Relaxed surfaces of InCl (Cmcm)

Miller indices refer to the conventional cell with roughly a = 4.2 Å, b = 12.3 Å, c = 4.5 Å. A slab's termination, or an adsorbate's site, needn't be the most stable one. Unless it was free, the lattice is the bulk crystal's, which may come from another functional.

A (010) slab (6 Cl and 6 In atoms), relaxed in r2SCAN:
12
Lattice="4.2946 0 0 0 4.4438 0 0 0 30.1418" pbc="T T F"
In 0 3.333 7.139
Cl 2.147 1.111 7.792
Cl 0 3.333 9.935
In 2.147 1.111 10.588
In 2.147 3.333 13.355
Cl 0 1.111 13.971
Cl 2.147 3.333 16.171
In 0 1.111 16.787
In 0 3.333 19.554
Cl 2.147 1.111 20.207
Cl 0 3.333 22.35
In 2.147 1.111 23.003

A (111) slab (10 Cl and 10 In atoms), relaxed in r2SCAN:
20
Lattice="6.1799 0 0 1.4922 6.3738 0 0 0 27.1566" pbc="T T F"
In 6.689 2.735 7.238
Cl 3.732 3.218 7.501
Cl 6.81 5.44 8.045
In 3.615 5.903 8.122
In 3.664 1.887 10.116
Cl 6.618 2.459 10.18
Cl 3.533 4.661 10.818
In 6.732 5.272 11.014
In 0.81 1.156 13.142
Cl 3.878 1.792 13.339
Cl 6.989 3.834 13.817
In 3.878 4.469 14.015
In 4.136 0.354 16.143
Cl 1.155 0.965 16.339
Cl 4.249 3.167 16.976
In 1.023 3.739 17.041
In 2.565 6.097 19.035
Cl 4.057 0.185 19.111
Cl 0.956 2.408 19.655
In 4.179 2.891 19.919

A (101) slab (14 Cl and 14 In atoms), relaxed in r2SCAN:
28
Lattice="6.1799 0 0 0 12.3679 0 0 0 23.6045" pbc="T T F"
In 3.546 1.422 7.183
In 0.456 4.761 7.183
Cl 0.59 1.924 7.37
Cl 3.68 4.26 7.37
Cl 5.077 8.15 8.821
Cl 1.987 10.402 8.821
In 2.245 7.645 8.878
In 5.335 10.907 8.878
Cl 3.475 1.937 10.062
Cl 0.385 4.247 10.062
In 0.516 1.414 10.19
In 3.606 4.77 10.19
In 5.487 7.414 11.802
Cl 2.397 8.211 11.802
Cl 5.487 10.341 11.802
In 2.397 11.138 11.802
In 4.278 1.414 13.415
In 1.188 4.77 13.415
Cl 1.319 1.937 13.543
Cl 4.408 4.247 13.543
In 2.548 7.645 14.727
In 5.638 10.907 14.727
Cl 5.896 8.15 14.784
Cl 2.806 10.402 14.784
Cl 4.203 1.924 16.234
Cl 1.113 4.26 16.234
In 1.247 1.422 16.421
In 4.337 4.761 16.421

A (131) slab (12 Cl and 12 In atoms), relaxed in r2SCAN:
24
Lattice="6.1799 0 0 -1.7032 7.7265 0 0 0 28.7568" pbc="T T F"
In 2.012 0.213 7.377
Cl 5.318 0.649 7.69
Cl 2.192 2.413 9.035
In 5.104 2.884 9.28
In 3.355 6.111 9.659
Cl 0.052 6.694 10.041
Cl 4.911 0.797 11.312
In 2.007 1.209 11.81
In 0.587 4.352 12.057
Cl 3.914 4.756 12.522
Cl 0.867 6.507 13.822
In 3.701 7.075 14.161
In 3.761 2.503 14.596
Cl 0.414 3.071 14.935
Cl 3.547 4.822 16.235
In 0.694 5.226 16.7
In 0.978 0.643 16.947
Cl 4.254 1.055 17.445
Cl 1.23 2.884 18.715
In 4.106 3.467 19.097
In 2.357 6.694 19.477
Cl -0.911 7.165 19.722
Cl 3.846 1.202 21.067
In 0.972 1.639 21.38
